Relaxed structures: amorphous Fe70P11C10Si9

A learned potential made each cell by melting and quenching, and DFT then relaxed it at 0 K.

A cell of the glass, with its volume free (C10Fe68P10Si9), relaxed in r2SCAN:
97
Lattice="10.2667 0 0 0 10.2667 0 0 0 10.2667" pbc="T T T"
Fe 8.051 5.37 0.142
Fe 2.842 6.095 0.135
Si 2.471 3.53 0.306
P 7.625 7.696 0.298
Fe 8.396 2.862 0.375
C 6.592 3.566 0.439
Fe 3.738 1.564 0.546
Fe 0.431 4.702 0.491
Fe 4.731 3.99 0.61
Fe 5.663 6.244 0.598
Fe 9.879 7.215 0.594
Fe 3.541 9.029 0.634
P 9.855 0.947 0.749
P 5.406 0.125 0.804
Fe 7.759 0.364 1.145
Fe 0.78 9.418 1.564
Fe 1.219 2.154 1.685
Fe 6.077 8.499 1.7
Fe 5.92 2.085 1.87
P 4.187 7.246 1.971
P 9.081 4.336 2.083
Fe 1.931 7.276 2.095
Fe 6.886 4.208 2.186
Si 2.719 0.362 2.259
Fe 2.503 4.792 2.329
Fe 7.548 6.422 2.425
C 0.059 7.846 2.351
Fe 8.562 8.644 2.53
Si 3.675 2.716 2.557
Si 4.873 5.049 2.732
Fe 8.409 2.225 2.936
Fe 9.976 6.117 2.987
C 8.385 0.251 3.205
Fe 6.54 0.194 3.298
Fe 0.011 0.595 3.369
Fe 0.589 3.819 3.425
Fe 4.47 8.937 3.558
Fe 5.992 2.969 4.135
Fe 3.614 6.585 4.052
Si 6.547 8.003 4.059
Fe 4.297 1.102 4.238
Fe 2.003 2.002 4.188
Fe 0.34 8.19 4.242
Fe 2.24 9.71 4.282
Si 1.527 5.829 4.351
Fe 8.443 4.291 4.509
Fe 3.484 4.044 4.62
Fe 6.178 5.502 4.715
Fe 8.491 6.828 4.721
P 10.025 2.288 4.835
Fe 8.489 9.349 4.87
C 3.381 8.315 4.961
Fe 7.95 1.405 5.305
C 5.939 1.566 5.501
C 4.336 5.638 5.477
C 2.695 0.88 5.597
Fe 6.074 9.85 5.559
Fe 0.59 0.094 5.869
Fe 1.209 3.757 5.874
Fe 4.831 7.483 5.977
Fe 1.889 7.788 6.034
Fe 10.191 5.978 6.097
Fe 4.15 2.313 6.282
Fe 6.821 3.264 6.411
Fe 3.643 9.72 6.428
Fe 7.28 7.877 6.523
Si 9.832 8.226 6.638
Fe 2.728 5.683 6.673
Si 7.693 5.49 6.762
Fe 5.147 4.773 6.923
Fe 9.878 2.232 7.041
C 0.951 5.021 7.344
Fe 2.129 1.434 7.443
Fe 8.294 10.039 7.357
Fe 6.111 0.975 7.466
P 5.484 8.899 7.645
Fe 1.74 9.126 8.027
P 0.104 0.42 8.166
Fe 9.506 4.419 8.215
Si 8.021 2.264 8.294
Fe 1.995 3.783 8.29
Fe 3.597 7.577 8.349
Fe 8.714 7.101 8.441
Fe 0.987 6.557 8.537
Fe 6.276 6.766 8.504
Fe 4.35 2.974 8.606
Fe 4.065 0.296 8.747
Fe 6.66 4.248 8.844
P 4.467 5.402 8.974
C 2.717 1.981 9.212
Fe 0.359 2.477 9.433
Fe 6.776 9.46 9.4
C 9.719 5.826 9.539
Fe 6.217 1.833 9.73
Fe 9.406 9.228 9.674
Fe 1.749 0.383 9.976
P 1.626 8.157 10.076

A cell of the glass, with its volume free (C10Fe71P12Si9), relaxed in r2SCAN:
102
Lattice="10.447 0 0 0 10.447 0 0 0 10.447" pbc="T T T"
Si 1.826 8.234 0.031
Fe 2.178 0.048 0.125
C 9.367 3.162 0.161
Fe 4.544 3.594 0.437
Fe 6.39 5.786 0.464
Fe 2.261 2.518 0.622
P 5.244 7.831 0.702
Fe 7.393 3.515 0.839
Si 4.218 0.85 0.954
Si 2.416 4.772 1.064
Fe 7.56 8.136 1.051
P 8.595 6.075 1.178
P 7.503 1.327 1.429
Fe 10.362 4.56 1.372
P 0.749 0.913 1.592
Fe 10.046 7.739 1.645
Fe 6.161 9.976 1.643
Fe 3.58 9.012 1.657
Fe 9.098 10.173 1.712
Fe 9.455 2.358 2.01
Fe 1.883 6.873 1.969
Fe 4.199 6.032 2.096
P 5.688 4.238 2.328
Fe 1.215 9.371 2.489
Fe 5.51 1.94 2.638
Si 1.348 3.079 2.65
Fe 2.783 1.061 2.801
Fe 6.908 5.98 2.95
Fe 5.464 7.903 3
Fe 3.625 3.61 3.114
Fe 7.63 3.21 3.296
Fe 9.214 6.169 3.444
Fe 7.748 8.576 3.395
C 2.962 9.718 3.393
Fe 7.92 0.674 3.637
Fe 0.208 1.075 3.787
Fe 1.934 5.229 3.838
Fe 4.85 10.306 3.781
Fe 10.088 3.928 3.925
P 9.792 9.396 3.893
Si 0.706 7.461 3.988
Fe 2.996 7.919 4.058
Fe 5.603 3.846 4.73
Fe 4.65 6.097 4.666
Si 4.043 1.871 4.841
Fe 1.723 2.732 4.874
Fe 2.095 10.442 5.05
Fe 8.029 4.689 5.117
Fe 6.452 1.673 5.206
Fe 6.961 7.008 5.164
P 5.342 8.578 5.162
Fe 9.187 2.335 5.374
Fe 9.346 7.769 5.52
C 8.122 0.768 5.636
Si 10.171 5.602 5.615
C 0.727 1.352 5.748
Fe 7.392 9.492 5.665
Fe 3.469 4.085 5.85
C 6.31 5.351 5.801
P 2.603 6.32 5.864
Fe 9.866 10.431 6.012
Fe 1.301 8.31 6.326
Fe 5.031 0.094 6.418
Fe 3.955 7.841 6.652
Fe 2.622 1.734 6.853
Si 7.171 3.303 6.882
Fe 1.377 4.495 6.902
Fe 4.971 2.56 7.146
P 7.552 7.928 7.247
Si 3.019 9.793 7.183
Fe 9.364 4.053 7.263
Fe 4.962 5.508 7.267
Fe 0.209 2.056 7.449
Fe 7.519 5.712 7.369
Fe 7.368 0.772 7.453
Fe 9.49 8.762 7.744
Fe 10.257 6.35 7.925
Fe 2.268 6.901 8.338
C 0.771 8.106 8.293
P 9.373 0.43 8.425
C 4.21 7.134 8.354
Fe 1.161 10.093 8.376
Fe 3.149 3.894 8.712
C 1.529 5.254 8.749
P 5.748 10.114 8.708
Fe 8.355 2.521 8.93
Fe 3.866 1.049 8.957
P 1.761 1.885 9.012
Fe 6.18 4.032 8.958
Fe 6.039 7.614 8.994
C 4.804 2.741 9.117
C 6.962 5.827 9.12
Fe 3.821 8.853 9.283
Fe 0.468 3.814 9.436
Fe 8.463 7.275 9.444
Fe 8.69 4.856 9.655
Fe 4.09 5.904 9.913
Fe 7.772 10.194 9.947
Fe 10.302 1.448 10.123
Fe 6.062 1.581 10.122
Fe 10.075 9.18 10.145
Fe 0.587 6.275 10.25

A cell of the glass, with its volume free (C10Fe69P10Si9), relaxed in r2SCAN:
98
Lattice="10.2999 0 0 0 10.2999 0 0 0 10.2999" pbc="T T T"
C 9.013 4.258 0.01
Fe 6.42 6.776 0.053
Fe 4.188 8.465 0.195
Fe 9.422 2.421 0.312
Fe 0.072 0.302 0.376
Fe 3.1 3.383 0.525
P 6.549 9.076 0.587
Fe 2.757 0.722 0.686
Fe 7.383 3.525 0.793
P 8.605 6.773 0.847
Fe 1.991 7.326 0.824
Fe 4.009 5.75 1.057
Fe 7.508 0.806 1.213
C 4.167 1.887 1.275
Si 1.52 5.087 1.303
Fe 5.057 0.128 1.664
P 6.11 5.183 1.709
C 3.579 7.564 1.825
Fe 9.524 4.664 1.877
Fe 8.815 8.854 1.914
Si 1.004 9.18 1.884
Fe 0.983 2.769 2.192
Fe 5.595 2.733 2.334
Fe 5.456 7.664 2.318
P 8.652 2.619 2.421
Fe 0.085 6.928 2.588
C 6.337 0.918 2.847
Fe 9.587 0.611 2.852
Fe 3.233 4.145 2.91
Fe 3.255 9.216 2.853
Fe 3.38 1.772 2.995
Fe 7.621 6.677 2.981
Fe 2.647 6.543 3.157
Fe 7.118 9.516 3.352
Fe 7.32 4.206 3.459
Si 1.413 0.885 3.594
Si 1.005 4.705 3.725
Fe 5.247 5.523 3.868
Fe 7.43 1.763 4.131
Fe 5.077 0.675 4.222
Fe 0.544 9.086 4.234
Fe 9.782 2.937 4.353
C 4.287 9.293 4.533
Fe 9.201 5.353 4.61
Fe 5.902 8.072 4.677
Fe 8.842 7.857 4.754
Fe 2.261 2.783 4.916
Fe 4.851 3.267 4.973
Fe 0.979 6.731 5.02
Si 8.715 10.237 5.018
Si 3.127 5.108 5.099
Fe 3.515 7.63 5.163
Fe 2.747 10.273 5.282
Fe 0.34 1.111 5.78
Fe 7.285 3.921 5.908
Fe 7.294 6.431 5.89
P 6.117 1.582 5.971
Fe 1.037 4.509 6.186
P 1.645 8.534 6.257
Fe 5.14 5.377 6.393
Fe 4.908 9.743 6.387
Si 9.468 3.272 6.642
C 8.722 7.578 6.754
Fe 7.35 9.032 6.754
Fe 8.177 1.359 6.872
Fe 3.933 1.624 6.864
P 5.366 7.542 6.89
Fe 9.775 9.212 6.989
P 1.773 2.318 7.14
Fe 2.564 6.318 7.052
Fe 9.285 5.689 7.284
Fe 3.445 3.991 7.509
Fe 1.731 0.097 7.63
Fe 5.928 3.126 7.747
Fe 3.411 8.456 7.782
C 0.883 5.58 7.921
Fe 6.113 0.637 8.03
Si 6.867 5.431 8.18
Fe 0.886 7.575 8.31
Fe 10.069 1.412 8.354
Fe 0.703 3.74 8.536
Fe 8.356 3.701 8.611
Fe 8.261 7.426 8.684
Fe 5.89 8.671 8.745
Fe 4.493 6.364 8.762
C 0.201 9.719 8.836
Si 3.966 0.145 8.89
Fe 8.305 9.96 9.212
P 7.479 1.831 9.331
C 2.742 7.378 9.267
Fe 2.203 5.535 9.403
C 3.781 4.636 9.506
Fe 1.963 9.223 9.726
Fe 5.554 4.249 9.82
Fe 10.109 5.718 9.798
Fe 5.279 1.841 10.055
P 1.272 2.25 10.204
Fe 10.011 8.256 10.227

A cell of the glass, with its volume free (C10Fe71P12Si9), relaxed in r2SCAN:
102
Lattice="10.4635 0 0 0 10.4635 0 0 0 10.4635" pbc="T T T"
Fe 0.104 4.345 0.023
Fe 1.34 6.338 0.137
Fe 6.828 3.317 0.378
Si 9.378 6.538 0.355
P 2.035 8.442 0.427
Fe 7.826 10.341 0.376
Fe 1.737 0.441 0.627
Fe 4.17 9.529 0.571
Si 5.557 1.173 0.743
Fe 6.795 6.013 0.924
Fe 3.863 6.662 1.132
Fe 10.269 8.707 1.106
Fe 4.883 4.412 1.191
Si 9.921 0.677 1.278
Fe 8.642 4.362 1.398
Fe 3.456 2.318 1.464
Fe 7.912 8.189 1.466
Fe 2.309 4.499 1.845
P 5.668 8.003 1.806
Fe 0.325 2.823 2.025
Fe 7.93 1.827 2.076
P 0.139 5.221 2.243
Fe 6.176 10.092 2.239
C 2.481 0.829 2.434
Fe 1.538 6.972 2.426
Fe 2.33 9.375 2.413
Fe 5.545 2.202 2.866
Fe 6.828 4.21 2.993
Fe 8.677 6.32 3.012
Fe 8.739 10.108 3.047
Fe 5.577 6.218 3.148
C 8.832 8.232 3.171
Fe 0.723 0.706 3.294
Si 4.238 0.346 3.445
Si 4.216 4.1 3.361
Fe 4.231 8.488 3.528
Fe 0.276 8.578 3.686
Fe 2.697 2.263 3.847
C 7.422 2.494 3.838
Fe 9.225 3.926 3.782
C 2.296 8.053 3.891
Fe 6.864 8.393 3.873
C 0.385 2.508 3.995
Fe 3.268 6.247 4.004
Fe 1.262 4.319 4.163
Fe 6.801 0.628 4.335
Fe 9.12 1.696 4.584
P 7.277 5.752 4.709
Fe 2.265 9.807 4.913
Fe 8.9 8.01 5.156
Fe 4.824 1.855 5.339
Si 10.007 10.2 5.275
C 2.278 5.509 5.404
Fe 7.36 3.521 5.526
Fe 5.31 7.138 5.45
Fe 1.39 7.327 5.473
Fe 3.639 4.094 5.603
Fe 9.506 5.637 5.644
Fe 1.106 1.764 5.687
Fe 4.927 9.774 5.664
C 2.971 2.327 5.861
Si 9.744 3.357 6.147
P 6.918 8.874 6.145
Fe 7.256 0.937 6.613
Fe 1.124 4.715 6.613
Si 3.244 8.563 6.845
Fe 2.965 0.654 6.925
P 5.115 5.296 6.909
Fe 3.214 6.277 6.86
P 10.097 7.439 7.004
Fe 7.355 5.618 7.089
Fe 0.959 9.487 7.064
Fe 9.851 1.144 7.266
Fe 8.805 9.294 7.261
P 5.068 0.876 7.43
Fe 5.692 3.236 7.366
Fe 2.894 3.169 7.797
Fe 5.557 7.543 7.766
Fe 8.126 2.946 7.883
Fe 0.436 3.065 8.282
Fe 6.277 9.713 8.444
P 1.44 1.008 8.517
P 1.861 5.559 8.521
Fe 10.051 5.726 8.459
P 8.209 0.532 8.674
C 9.4 3.908 9.016
Fe 2.61 9.568 8.981
Fe 6.311 1.615 9.122
C 6.82 6.588 9.058
Fe 0.335 8.022 9.13
C 4.567 8.92 9.083
Fe 5.245 5.456 9.222
Fe 3.357 7.297 9.204
Fe 8.189 8.127 9.409
Fe 3.761 1.314 9.48
Fe 7.989 5.075 9.468
Fe 10.178 10.292 9.522
P 4.893 3.291 9.568
Fe 3.028 4.466 10.017
Fe 5.822 7.9 10.1
Fe 8.966 2.297 10.159
Si 1.631 2.636 10.399
